Relaxed structures: P63mc CdBr2(0001) [4H polytype] on P42/mbc PdSe(100)

6 cells of CdBr2(0001) on 1 of PdSe(100), with [1-100] along [001]; the film is strained by +1.7% and −2.7% in the plane and +1.1% along its normal. The learned potential PET-MAD placed the film on the substrate, for up to three pairs of terminations. DFT then relaxed up to 6 Å on each side of the interface, with the rest of the substrate held and the rest of the film rigid, and the same atoms of each slab alone.

The interface (48 Br, 24 Cd, 48 Pd and 48 Se atoms), relaxed in r2SCAN+rVV10:
168
Lattice="7.0256 0 0 0 11.6486 0 0 0 60.48" pbc="T T F"
Se 1.671 4.368 7.157
Se 5.366 4.371 7.158
Pd 0.004 2.457 7.338
Se 1.613 9.214 7.422
Se 5.416 9.216 7.421
Pd 1.483 6.805 7.753
Pd 5.555 6.807 7.754
Pd 3.52 2.9 7.853
Pd 3.514 10.689 7.886
Se 1.907 1.091 8.207
Se 5.128 1.085 8.206
Pd 0.005 4.519 9.056
Pd 0.001 9.864 9.189
Se 1.946 7.097 10.072
Se 5.078 7.098 10.072
Pd 3.512 9.012 10.318
Pd 5.3 1.301 10.649
Pd 3.514 5.29 10.596
Pd 1.729 1.302 10.65
Se 1.612 3.756 10.753
Se 5.418 3.758 10.75
Se 1.7 10.524 10.84
Se 5.325 10.523 10.84
Pd -0.001 7.308 11.518
Pd 0 4.311 12.511
Se 1.756 1.124 13.11
Se 5.269 1.124 13.11
Se 1.581 7.888 13.266
Se 5.444 7.888 13.266
Pd 1.756 10.335 13.3
Pd 5.269 10.335 13.3
Pd 3.513 6.35 13.499
Pd 3.513 2.697 13.646
Se 1.932 4.544 14.049
Se 5.094 4.544 14.049
Pd 0 1.66 14.683
Pd 0 7.484 15.113
Se 1.932 10.368 15.747
Se 5.094 10.368 15.747
Pd 3.513 8.522 16.15
Pd 3.513 0.525 16.297
Se 1.581 2.063 16.53
Se 5.444 2.063 16.53
Pd 1.756 4.51 16.496
Pd 5.269 4.51 16.496
Se 1.756 6.948 16.686
Se 5.269 6.948 16.686
Pd 0 10.135 17.285
Pd 0 1.513 18.335
Se 1.756 4.7 18.934
Se 5.269 4.7 18.934
Pd 1.756 7.138 19.124
Pd 5.269 7.138 19.124
Se 1.581 9.585 19.091
Se 5.444 9.585 19.091
Pd 3.513 11.123 19.323
Pd 3.513 3.127 19.47
Se 1.932 1.281 19.873
Se 5.094 1.281 19.873
Pd 0 4.165 20.508
Pd 0 9.989 20.937
Se 1.932 7.105 21.571
Se 5.094 7.105 21.571
Pd 3.513 8.951 21.975
Pd 3.513 5.299 22.121
Pd 1.756 1.314 22.32
Pd 5.269 1.314 22.32
Se 1.581 3.761 22.354
Se 5.444 3.761 22.354
Se 1.756 10.525 22.51
Se 5.269 10.525 22.51
Pd 0 7.338 23.109
Pd 0 4.358 24.112
Se 1.708 1.125 24.779
Se 5.32 1.126 24.779
Se 1.598 7.889 24.884
Se 5.43 7.889 24.886
Pd 1.711 10.352 24.974
Pd 5.318 10.352 24.974
Pd 3.514 6.364 25.131
Pd 3.514 2.634 25.336
Se 1.957 4.549 25.55
Se 5.07 4.549 25.55
Pd 0.002 1.841 26.415
Pd 0.003 7.1 26.583
Se 1.892 10.544 27.428
Se 5.143 10.545 27.428
Pd 3.516 0.927 27.728
Pd 1.444 4.816 27.838
Pd 5.59 4.818 27.836
Pd 3.517 8.754 27.774
Se 1.607 2.415 28.191
Se 5.423 2.418 28.189
Se 1.684 7.253 28.434
Se 5.351 7.255 28.434
Pd 0.004 9.149 28.371
Br 0.028 4.88 31.241
Br 0.006 0.936 31.267
Br 3.521 2.959 31.283
Br 3.535 10.67 31.266
Br 3.537 6.818 31.414
Br 0.031 8.788 31.402
Cd 2.339 0.971 32.802
Cd 5.865 2.921 32.791
Cd 2.35 4.857 32.914
Cd 5.874 6.796 32.916
Cd 5.844 10.715 32.922
Cd 2.37 8.782 32.955
Br 4.655 1.015 34.418
Br 1.145 2.907 34.406
Br 4.713 4.833 34.452
Br 1.158 6.79 34.481
Br 4.688 8.763 34.5
Br 1.185 10.733 34.477
Br 6.955 0.986 37.604
Br 3.442 2.927 37.604
Br 6.955 4.869 37.604
Br 3.442 6.81 37.604
Br 6.955 8.751 37.604
Br 3.442 10.693 37.604
Cd 4.618 0.987 39.188
Cd 1.105 2.929 39.188
Cd 4.618 4.87 39.188
Cd 1.105 6.812 39.188
Cd 4.618 8.753 39.188
Cd 1.105 10.694 39.188
Br 2.279 0.988 40.773
Br 5.792 2.929 40.773
Br 2.279 4.871 40.773
Br 5.792 6.812 40.773
Br 2.279 8.753 40.773
Br 5.792 10.695 40.773
Br 6.984 0.989 43.98
Br 3.471 2.93 43.98
Br 6.984 4.871 43.98
Br 3.471 6.813 43.98
Br 6.984 8.754 43.98
Br 3.471 10.696 43.98
Cd 2.295 0.987 45.566
Cd 5.807 2.929 45.566
Cd 2.295 4.87 45.566
Cd 5.807 6.811 45.566
Cd 2.295 8.753 45.566
Cd 5.807 10.694 45.566
Br 4.633 0.988 47.148
Br 1.12 2.929 47.148
Br 4.633 4.87 47.148
Br 1.12 6.812 47.148
Br 4.633 8.753 47.148
Br 1.12 10.695 47.148
Br 6.908 0.988 50.294
Br 3.396 2.93 50.294
Br 6.908 4.871 50.294
Br 3.396 6.813 50.294
Br 6.908 8.754 50.294
Br 3.396 10.695 50.294
Cd 4.574 0.99 51.867
Cd 1.061 2.932 51.867
Cd 4.574 4.873 51.867
Cd 1.061 6.815 51.867
Cd 4.574 8.756 51.867
Cd 1.061 10.698 51.867
Br 2.237 0.991 53.443
Br 5.75 2.932 53.443
Br 2.237 4.873 53.443
Br 5.75 6.815 53.443
Br 2.237 8.756 53.443
Br 5.75 10.698 53.443

The strained slab of P63mc CdBr2(0001) [4H polytype] alone (48 Br and 24 Cd atoms), relaxed in r2SCAN+rVV10:
72
Lattice="7.0256 0 0 0 11.6486 0 0 0 35.84" pbc="T T F"
Br 0.003 0.973 6.847
Br 3.517 2.912 6.845
Br 0.004 4.856 6.845
Br 3.514 6.798 6.845
Br 0.003 8.739 6.847
Br 3.513 10.678 6.848
Cd 2.341 0.972 8.424
Cd 5.854 2.915 8.422
Cd 2.341 4.855 8.42
Cd 5.852 6.797 8.419
Cd 2.341 8.737 8.429
Cd 5.852 10.679 8.421
Br 4.677 0.97 9.994
Br 1.164 2.912 9.993
Br 4.676 4.855 9.992
Br 1.161 6.792 9.992
Br 4.677 8.736 9.994
Br 1.161 10.677 9.995
Br 6.964 0.973 13.156
Br 3.451 2.914 13.156
Br 6.964 4.856 13.156
Br 3.451 6.797 13.156
Br 6.964 8.738 13.156
Br 3.451 10.68 13.156
Cd 4.626 0.974 14.741
Cd 1.113 2.916 14.741
Cd 4.626 4.857 14.741
Cd 1.113 6.799 14.741
Cd 4.626 8.74 14.741
Cd 1.113 10.681 14.741
Br 2.287 0.975 16.325
Br 5.8 2.916 16.325
Br 2.287 4.858 16.325
Br 5.8 6.799 16.325
Br 2.287 8.741 16.325
Br 5.8 10.682 16.325
Br 6.992 0.976 19.533
Br 3.479 2.917 19.533
Br 6.992 4.859 19.533
Br 3.479 6.8 19.533
Br 6.992 8.741 19.533
Br 3.479 10.683 19.533
Cd 2.303 0.974 21.118
Cd 5.816 2.916 21.118
Cd 2.303 4.857 21.118
Cd 5.816 6.798 21.118
Cd 2.303 8.74 21.118
Cd 5.816 10.681 21.118
Br 4.641 0.975 22.7
Br 1.128 2.916 22.7
Br 4.641 4.858 22.7
Br 1.128 6.799 22.7
Br 4.641 8.741 22.7
Br 1.128 10.682 22.7
Br 6.917 0.975 25.847
Br 3.404 2.917 25.847
Br 6.917 4.858 25.847
Br 3.404 6.8 25.847
Br 6.917 8.741 25.847
Br 3.404 10.682 25.847
Cd 4.583 0.978 27.419
Cd 1.07 2.919 27.419
Cd 4.583 4.86 27.419
Cd 1.07 6.802 27.419
Cd 4.583 8.743 27.419
Cd 1.07 10.685 27.419
Br 2.245 0.978 28.995
Br 5.758 2.919 28.995
Br 2.245 4.861 28.995
Br 5.758 6.802 28.995
Br 2.245 8.743 28.995
Br 5.758 10.685 28.995

The interface (48 Br, 24 Cd, 48 Pd and 48 Se atoms), relaxed in r2SCAN+rVV10:
168
Lattice="7.0256 0 0 0 11.6486 0 0 0 60.48" pbc="T T F"
Se 1.78 7.218 7.073
Se 5.25 7.223 7.071
Pd 0.002 9.276 7.32
Pd 3.514 8.939 7.609
Se 1.684 3.9 7.868
Se 5.345 3.899 7.867
Pd 3.518 5.539 7.926
Pd 2.09 1.53 8.011
Pd 4.935 1.529 8.012
Se 1.841 10.659 8.007
Se 5.189 10.658 8.007
Pd 0.001 7.146 8.839
Pd 0 4.352 9.627
Se 1.779 1.137 10.373
Se 5.246 1.135 10.374
Se 1.63 7.893 10.517
Se 5.395 7.891 10.517
Pd 1.884 10.357 10.474
Pd 5.144 10.355 10.474
Pd 3.512 6.336 10.739
Pd 3.512 2.723 10.85
Se 1.898 4.541 11.24
Se 5.126 4.541 11.242
Pd 0 1.66 11.883
Pd 0 7.484 12.312
Se 1.932 10.368 12.946
Se 5.094 10.368 12.946
Pd 3.513 8.522 13.35
Pd 3.513 0.525 13.496
Se 1.581 2.063 13.729
Se 5.444 2.063 13.729
Pd 1.756 4.51 13.695
Pd 5.269 4.51 13.695
Se 1.756 6.948 13.885
Se 5.269 6.948 13.885
Pd 0 10.135 14.484
Pd 0 1.513 15.535
Se 1.756 4.7 16.134
Se 5.269 4.7 16.134
Pd 1.756 7.138 16.324
Pd 5.269 7.138 16.324
Se 1.581 9.585 16.29
Se 5.444 9.585 16.29
Pd 3.513 11.123 16.523
Pd 3.513 3.127 16.669
Se 1.932 1.281 17.073
Se 5.094 1.281 17.073
Pd 0 4.165 17.707
Pd 0 9.989 18.136
Se 1.932 7.105 18.77
Se 5.094 7.105 18.77
Pd 3.513 8.951 19.174
Pd 3.513 5.299 19.32
Pd 1.756 1.314 19.52
Pd 5.269 1.314 19.52
Se 1.581 3.761 19.553
Se 5.444 3.761 19.553
Se 1.756 10.525 19.71
Se 5.269 10.525 19.71
Pd 0 7.338 20.308
Pd 0 4.311 21.359
Se 1.756 1.124 21.958
Se 5.269 1.124 21.958
Se 1.581 7.888 22.114
Se 5.444 7.888 22.114
Pd 1.756 10.335 22.148
Pd 5.269 10.335 22.148
Pd 3.513 6.35 22.347
Pd 3.513 2.697 22.494
Se 1.932 4.544 22.897
Se 5.094 4.544 22.897
Pd 0 1.66 23.531
Pd 0 7.501 23.985
Se 1.916 10.373 24.595
Se 5.112 10.374 24.596
Pd 3.515 8.561 25.045
Pd 3.514 0.536 25.055
Se 1.628 2.076 25.304
Se 5.4 2.076 25.305
Pd 1.808 4.522 25.362
Pd 5.222 4.522 25.363
Se 1.784 6.949 25.502
Se 5.245 6.949 25.507
Pd 0.002 10.135 26.183
Pd 0.002 1.321 26.95
Se 1.751 4.694 27.829
Se 5.286 4.692 27.832
Pd 1.525 7.179 27.868
Pd 5.507 7.178 27.874
Pd 3.515 11.099 27.9
Se 1.575 9.58 27.977
Se 5.455 9.579 27.979
Pd 3.517 3.009 28.242
Se 1.838 1.198 28.632
Se 5.192 1.197 28.625
Pd 0.008 3.304 28.699
Br 7.003 7.105 31.122
Br 3.497 5.136 31.3
Br 3.488 9.112 31.25
Br 0.015 11.069 31.391
Br 0.031 3.221 31.487
Br 3.542 1.334 31.611
Cd 2.323 7.138 32.751
Cd 5.83 9.079 32.763
Cd 5.827 5.225 32.859
Cd 2.313 10.993 32.993
Cd 5.859 1.267 33.12
Cd 2.371 3.271 33.111
Br 4.668 7.161 34.372
Br 1.118 8.994 34.411
Br 1.144 5.285 34.457
Br 4.657 10.907 34.546
Br 1.148 1.292 34.632
Br 4.715 3.332 34.592
Br 3.42 1.302 37.659
Br 6.933 3.244 37.659
Br 3.42 5.185 37.659
Br 6.933 7.127 37.659
Br 3.42 9.068 37.659
Br 6.933 11.009 37.659
Cd 1.082 1.304 39.244
Cd 4.595 3.245 39.244
Cd 1.082 5.187 39.244
Cd 4.595 7.128 39.244
Cd 1.082 9.07 39.244
Cd 4.595 11.011 39.244
Br 5.769 1.304 40.828
Br 2.256 3.246 40.828
Br 5.769 5.187 40.828
Br 2.256 7.129 40.828
Br 5.769 9.07 40.828
Br 2.256 11.012 40.828
Br 3.448 1.305 44.036
Br 6.961 3.247 44.036
Br 3.448 5.188 44.036
Br 6.961 7.13 44.036
Br 3.448 9.071 44.036
Br 6.961 11.012 44.036
Cd 5.785 1.304 45.621
Cd 2.272 3.245 45.621
Cd 5.785 5.187 45.621
Cd 2.272 7.128 45.621
Cd 5.785 9.069 45.621
Cd 2.272 11.011 45.621
Br 1.097 1.304 47.204
Br 4.61 3.246 47.204
Br 1.097 5.187 47.204
Br 4.61 7.129 47.204
Br 1.097 9.07 47.204
Br 4.61 11.011 47.204
Br 3.373 1.305 50.35
Br 6.886 3.246 50.35
Br 3.373 5.188 50.35
Br 6.886 7.129 50.35
Br 3.373 9.071 50.35
Br 6.886 11.012 50.35
Cd 1.039 1.307 51.922
Cd 4.551 3.249 51.922
Cd 1.039 5.19 51.922
Cd 4.551 7.131 51.922
Cd 1.039 9.073 51.922
Cd 4.551 11.014 51.922
Br 5.727 1.307 53.498
Br 2.214 3.249 53.498
Br 5.727 5.19 53.498
Br 2.214 7.132 53.498
Br 5.727 9.073 53.498
Br 2.214 11.014 53.498
